Relaxed structures from a DFT study of these cases:
- a 2-atom Ir cluster on monolayer WSe2
- a single Ir adatom on monolayer WSe2
- a 3-atom Ir cluster on monolayer WSe2
- a 4-atom Ir cluster on monolayer WSe2
- a 5-atom Ir cluster on monolayer WSe2
- a 6-atom Ir cluster on monolayer WSe2

They can include metastable forms and reference structures, such as a clean host or a free molecule. Learned potentials proposed many of the starting structures, and made any amorphous part.

A slab (Ir5Se32W16, net moment 3 μB), relaxed in PBEsol:
53
Lattice="13.0828 0 0 6.5414 11.33 0 0 0 21.6103" pbc="T T F"
Se 4.943 0.944 1.944
Se 3.3 3.788 1.9
Se 13.033 3.8 1.944
Se 4.911 6.579 1.9
Se 8.195 6.577 1.944
Se 16.308 9.473 1.943
Se 8.193 0.938 2.005
Se 11.438 0.95 1.999
Se 1.644 0.953 1.951
Se 6.571 3.76 1.966
Se 9.826 3.765 2.005
Se 11.431 6.63 1.994
Se 14.693 6.624 1.955
Se 6.538 9.43 1.951
Se 9.83 9.431 1.966
Se 13.056 9.445 1.994
W 3.309 0.005 3.607
W 13.081 0.001 3.627
W 4.905 2.833 3.615
W 14.724 2.909 3.562
W 3.276 5.662 3.59
W 6.54 5.666 3.615
W 13.07 5.67 3.641
W 8.192 8.462 3.607
W 14.707 8.505 3.641
W 17.925 8.454 3.562
W 6.541 0.004 3.662
W 8.187 2.826 3.67
W 11.468 2.826 3.682
W 9.808 5.663 3.662
W 11.429 8.508 3.689
W 16.369 11.316 3.681
Se 1.693 1.048 5.191
Se 6.48 9.34 5.191
Se 8.181 0.937 5.344
Se 4.897 0.96 5.314
Se 3.268 3.793 5.274
Se 6.525 3.786 5.303
Se 9.82 3.776 5.344
Se 13.12 3.787 5.315
Se 4.89 6.603 5.274
Se 8.158 6.609 5.314
Se 11.447 6.605 5.34
Se 14.731 6.602 5.29
Se 13.086 9.444 5.34
Se 16.363 9.405 5.315
Se 11.513 0.906 5.393
Se 9.741 9.483 5.361
Ir 1.657 0.948 7.506
Ir 6.549 9.421 7.506
Ir 12.4 0.394 7.61
Ir 8.887 9.975 7.594
Ir 7.382 10.845 9.431

A slab (Ir5Se32W16, net moment 3 μB), relaxed in rev-vdW-DF2:
53
Lattice="13.2181 0 0 6.609 11.4472 0 0 0 21.8338" pbc="T T F"
Se 3.332 3.828 1.931
Se 4.96 6.647 1.931
Se 8.278 0.948 2.033
Se 1.66 0.964 1.981
Se 4.992 0.954 1.974
Se 11.557 0.959 2.028
Se 6.637 3.799 1.996
Se 9.927 3.804 2.033
Se 13.171 3.84 1.972
Se 8.279 6.646 1.974
Se 11.55 6.698 2.022
Se 14.846 6.691 1.985
Se 6.605 9.528 1.981
Se 9.931 9.529 1.997
Se 13.192 9.543 2.022
Se 16.478 9.568 1.972
W 3.344 0.005 3.645
W 14.876 2.939 3.6
W 3.31 5.72 3.63
W 8.276 8.549 3.645
W 18.111 8.541 3.6
W 6.609 0.004 3.698
W 13.215 0.002 3.665
W 4.956 2.862 3.654
W 8.273 2.855 3.706
W 11.587 2.857 3.717
W 6.608 5.724 3.654
W 9.91 5.721 3.698
W 13.205 5.729 3.678
W 11.549 8.595 3.725
W 14.859 8.594 3.678
W 16.537 11.432 3.717
Se 1.709 1.056 5.237
Se 6.549 9.439 5.237
Se 3.302 3.833 5.321
Se 6.595 3.824 5.35
Se 4.941 6.671 5.321
Se 14.881 6.671 5.337
Se 8.267 0.947 5.389
Se 11.629 0.917 5.437
Se 4.95 0.969 5.36
Se 9.922 3.814 5.389
Se 13.253 3.828 5.36
Se 8.245 6.676 5.36
Se 11.564 6.674 5.386
Se 13.22 9.542 5.386
Se 16.53 9.503 5.36
Se 9.843 9.58 5.405
Ir 1.669 0.955 7.58
Ir 6.617 9.524 7.58
Ir 12.529 0.398 7.689
Ir 8.976 10.081 7.673
Ir 7.456 10.958 9.521

A slab (Ir6Se32W16, net moment 4 μB), relaxed in r2SCAN+rVV10:
54
Lattice="13.1976 0 0 6.5988 11.4295 0 0 0 21.8" pbc="T T F"
Se 9.896 9.521 1.947
Se 11.559 0.947 2.038
Se 1.633 0.961 2.023
Se 4.962 0.97 1.967
Se 8.272 0.957 2.002
Se 3.295 3.823 1.99
Se 6.604 3.808 1.996
Se 9.907 3.793 2.008
Se 13.187 3.815 2.009
Se 8.244 6.647 1.975
Se 11.547 6.647 1.999
Se 4.937 6.667 1.995
Se 14.842 6.67 2.009
Se 6.578 9.531 2.005
Se 13.208 9.531 2.015
Se 16.487 9.531 2.009
W 8.246 8.559 3.625
W 11.528 8.564 3.632
W 9.925 11.427 3.625
W 6.603 0.037 3.651
W 4.944 2.863 3.653
W 8.252 2.854 3.672
W 11.555 2.86 3.691
W 14.85 2.893 3.664
W 3.298 5.713 3.67
W 6.593 5.715 3.655
W 9.886 5.702 3.66
W 13.2 5.714 3.675
W 14.858 8.566 3.681
W 18.125 8.564 3.663
W 6.605 11.409 3.702
W 16.497 11.425 3.69
Se 1.716 0.963 5.323
Se 4.949 0.958 5.317
Se 8.245 0.958 5.343
Se 3.309 3.816 5.337
Se 6.592 3.813 5.325
Se 9.892 3.812 5.343
Se 4.948 6.66 5.332
Se 8.242 6.668 5.318
Se 11.514 6.67 5.34
Se 14.849 6.664 5.347
Se 6.616 9.465 5.341
Se 9.892 9.521 5.258
Se 13.175 9.559 5.315
Se 11.556 0.947 5.363
Se 13.204 3.818 5.352
Se 16.496 9.518 5.354
Ir 1.804 0.324 7.598
Ir 12.512 9.392 7.581
Ir 11.262 7.375 7.679
Ir 7.286 9.66 7.708
Ir 10.48 10.61 8.039
Ir 9.339 8.629 8.213

A slab (Ir6Se32W16, net moment 4 μB), relaxed in r2SCAN+rVV10:
54
Lattice="13.1976 0 0 6.5988 11.4295 0 0 0 21.8" pbc="T T F"
Se 4.944 0.934 1.983
Se 8.261 0.929 1.999
Se 11.521 0.949 2.027
Se 1.605 0.969 1.98
Se 3.292 3.821 2.029
Se 6.611 3.831 1.973
Se 9.94 3.819 1.968
Se 13.213 3.81 2.027
Se 4.91 6.686 2
Se 8.266 6.679 1.957
Se 11.576 6.661 2.007
Se 14.864 6.662 2.048
Se 6.573 9.529 2.004
Se 9.899 9.494 1.957
Se 13.214 9.501 2.001
Se 16.483 9.539 2.044
W 4.959 2.856 3.635
W 8.29 2.86 3.607
W 9.9 5.718 3.646
W 6.605 5.772 3.619
W 8.251 8.568 3.638
W 9.84 11.394 3.602
W 9.88 0.014 3.719
W 13.184 0.004 3.672
W 1.655 2.841 3.691
W 11.551 2.862 3.677
W 3.321 5.71 3.717
W 13.208 5.708 3.696
W 11.547 8.575 3.658
W 14.843 8.572 3.704
W 18.137 8.572 3.686
W 13.202 11.407 3.654
Se 4.88 0.893 5.231
Se 6.669 3.871 5.223
Se 1.651 0.923 5.331
Se 9.892 3.82 5.317
Se 8.252 6.676 5.31
Se 11.535 6.671 5.33
Se 6.608 9.52 5.327
Se 9.883 9.524 5.307
Se 13.18 9.53 5.348
Se 8.181 1.009 5.367
Se 11.549 0.963 5.359
Se 3.36 3.76 5.376
Se 13.202 3.8 5.357
Se 4.984 6.669 5.354
Se 14.852 6.663 5.371
Se 16.495 9.527 5.371
Ir 4.906 0.96 7.598
Ir 7.323 1.44 7.632
Ir 6.631 3.799 7.566
Ir 4.24 3.304 7.668
Ir 6.095 1.24 9.713
Ir 5.492 3.51 9.72

A slab (Ir6Se32W16, net moment 2 μB), relaxed in PBEsol:
54
Lattice="13.0828 0 0 6.5414 11.33 0 0 0 21.6103" pbc="T T F"
Se 4.914 0.958 1.935
Se 3.271 3.786 1.946
Se 8.174 6.595 1.943
Se 9.811 9.439 1.922
Se 1.623 0.95 1.982
Se 8.195 0.95 1.959
Se 11.461 0.938 1.993
Se 6.545 3.774 1.959
Se 9.818 3.765 1.968
Se 13.072 3.782 1.962
Se 4.898 6.607 1.951
Se 11.443 6.597 1.962
Se 14.714 6.61 1.959
Se 6.526 9.447 1.962
Se 13.086 9.448 1.975
Se 16.343 9.448 1.958
W 6.545 0.034 3.622
W 4.899 2.836 3.625
W 8.179 2.829 3.64
W 14.722 2.868 3.626
W 3.27 5.663 3.631
W 6.536 5.666 3.626
W 9.802 5.654 3.633
W 13.087 5.665 3.636
W 8.175 8.489 3.604
W 11.428 8.492 3.614
W 14.729 8.49 3.638
W 17.966 8.49 3.623
W 9.834 11.326 3.606
W 11.454 2.836 3.654
W 6.551 11.308 3.666
W 16.352 11.324 3.65
Se 4.904 0.945 5.306
Se 8.175 0.948 5.317
Se 11.454 0.939 5.329
Se 1.694 0.965 5.302
Se 3.278 3.785 5.31
Se 6.534 3.78 5.303
Se 9.806 3.776 5.318
Se 13.091 3.786 5.32
Se 4.902 6.603 5.304
Se 8.171 6.614 5.303
Se 11.423 6.605 5.32
Se 14.723 6.605 5.314
Se 6.547 9.383 5.318
Se 9.805 9.44 5.267
Se 16.352 9.434 5.32
Se 13.076 9.473 5.292
Ir 1.766 0.318 7.58
Ir 11.171 7.304 7.647
Ir 12.379 9.337 7.565
Ir 7.184 9.564 7.676
Ir 10.358 10.512 8.007
Ir 9.225 8.521 8.147

A slab (Ir6Se32W16, net moment 2 μB), relaxed in rev-vdW-DF2:
54
Lattice="13.2181 0 0 6.609 11.4472 0 0 0 21.8338" pbc="T T F"
Se 11.579 0.948 2.025
Se 1.638 0.959 2.011
Se 4.966 0.968 1.963
Se 8.28 0.959 1.99
Se 3.303 3.826 1.974
Se 6.614 3.814 1.987
Se 9.92 3.804 1.998
Se 13.208 3.821 1.992
Se 4.949 6.676 1.98
Se 8.259 6.663 1.973
Se 11.563 6.663 1.99
Se 14.866 6.679 1.99
Se 6.593 9.546 1.992
Se 9.911 9.536 1.951
Se 13.222 9.546 2.004
Se 16.511 9.546 1.99
W 8.257 8.577 3.642
W 11.547 8.577 3.65
W 9.936 11.445 3.641
W 6.614 0.034 3.661
W 4.95 2.867 3.66
W 8.264 2.859 3.678
W 11.573 2.865 3.692
W 14.874 2.898 3.663
W 3.305 5.721 3.668
W 6.603 5.724 3.663
W 9.904 5.713 3.67
W 13.222 5.722 3.675
W 14.881 8.578 3.678
W 18.151 8.577 3.661
W 6.617 11.425 3.706
W 16.521 11.441 3.69
Se 1.712 0.971 5.349
Se 4.956 0.959 5.345
Se 6.602 3.819 5.349
Se 8.255 6.68 5.346
Se 9.907 9.537 5.302
Se 13.205 9.571 5.34
Se 11.572 0.949 5.378
Se 8.26 0.959 5.365
Se 3.313 3.824 5.356
Se 9.909 3.816 5.365
Se 13.227 3.823 5.368
Se 4.953 6.671 5.35
Se 11.541 6.673 5.366
Se 14.876 6.673 5.361
Se 6.614 9.482 5.366
Se 16.521 9.531 5.369
Ir 1.798 0.311 7.672
Ir 11.278 7.387 7.745
Ir 12.499 9.428 7.658
Ir 7.274 9.665 7.78
Ir 10.469 10.615 8.125
Ir 9.324 8.61 8.269

A slab (Ir6Se32W16, net moment 4 μB), relaxed in PBEsol:
54
Lattice="13.0828 0 0 6.5414 11.33 0 0 0 21.6103" pbc="T T F"
Se 4.904 0.926 1.945
Se 1.591 0.964 1.939
Se 6.553 3.797 1.938
Se 9.853 3.784 1.928
Se 8.195 6.621 1.914
Se 9.814 9.411 1.914
Se 8.188 0.918 1.96
Se 11.42 0.94 1.987
Se 3.262 3.79 1.988
Se 13.099 3.775 1.99
Se 4.863 6.628 1.955
Se 11.476 6.602 1.967
Se 14.735 6.604 2.008
Se 6.516 9.448 1.961
Se 13.098 9.418 1.959
Se 16.339 9.459 2.002
W 13.071 0.004 3.639
W 4.913 2.831 3.606
W 8.218 2.833 3.577
W 11.45 2.836 3.646
W 6.546 5.727 3.584
W 9.812 5.667 3.614
W 8.179 8.493 3.603
W 11.446 8.501 3.626
W 9.754 11.293 3.569
W 13.088 11.306 3.625
W 9.796 0.014 3.689
W 1.645 2.816 3.662
W 3.294 5.661 3.686
W 13.093 5.658 3.665
W 14.713 8.499 3.67
W 17.98 8.496 3.65
Se 4.834 0.88 5.209
Se 6.609 3.844 5.194
Se 1.641 0.913 5.31
Se 8.109 0.997 5.346
Se 11.453 0.954 5.334
Se 9.803 3.787 5.295
Se 13.086 3.766 5.332
Se 4.943 6.612 5.331
Se 8.178 6.618 5.286
Se 11.433 6.614 5.305
Se 14.722 6.607 5.346
Se 6.553 9.436 5.301
Se 9.797 9.441 5.285
Se 13.063 9.446 5.326
Se 16.355 9.441 5.345
Se 3.332 3.734 5.362
Ir 6.602 3.803 7.545
Ir 4.866 0.971 7.56
Ir 7.248 1.455 7.595
Ir 4.224 3.315 7.622
Ir 6.041 1.241 9.676
Ir 5.463 3.529 9.681

A slab (Ir6Se32W16, net moment 4 μB), relaxed in rev-vdW-DF2:
54
Lattice="13.2181 0 0 6.609 11.4472 0 0 0 21.8338" pbc="T T F"
Se 8.279 6.689 1.945
Se 9.915 9.509 1.945
Se 4.953 0.934 1.975
Se 8.271 0.93 1.99
Se 1.609 0.971 1.968
Se 11.54 0.95 2.015
Se 3.296 3.828 2.016
Se 6.621 3.837 1.966
Se 9.955 3.824 1.958
Se 13.234 3.815 2.018
Se 4.917 6.697 1.984
Se 11.594 6.67 1.998
Se 14.887 6.673 2.037
Se 6.585 9.545 1.992
Se 13.233 9.516 1.989
Se 16.509 9.555 2.031
W 4.963 2.861 3.642
W 8.303 2.863 3.615
W 6.613 5.787 3.623
W 8.264 8.581 3.642
W 9.854 11.409 3.609
W 9.898 0.014 3.724
W 13.205 0.004 3.678
W 1.661 2.844 3.697
W 11.569 2.865 3.683
W 3.328 5.72 3.722
W 9.914 5.725 3.652
W 13.229 5.717 3.702
W 11.565 8.589 3.665
W 14.865 8.587 3.707
W 18.165 8.585 3.688
W 13.223 11.422 3.662
Se 6.675 3.881 5.239
Se 4.886 0.892 5.254
Se 9.907 3.825 5.341
Se 8.264 6.688 5.333
Se 6.619 9.534 5.348
Se 9.898 9.537 5.332
Se 1.654 0.925 5.356
Se 8.195 1.006 5.39
Se 11.569 0.964 5.381
Se 3.365 3.773 5.405
Se 13.224 3.805 5.379
Se 4.991 6.682 5.377
Se 11.553 6.681 5.352
Se 14.877 6.674 5.392
Se 13.2 9.543 5.372
Se 16.523 9.54 5.391
Ir 4.92 0.982 7.635
Ir 6.667 3.838 7.62
Ir 7.322 1.472 7.675
Ir 4.269 3.345 7.701
Ir 6.101 1.256 9.768
Ir 5.52 3.563 9.773
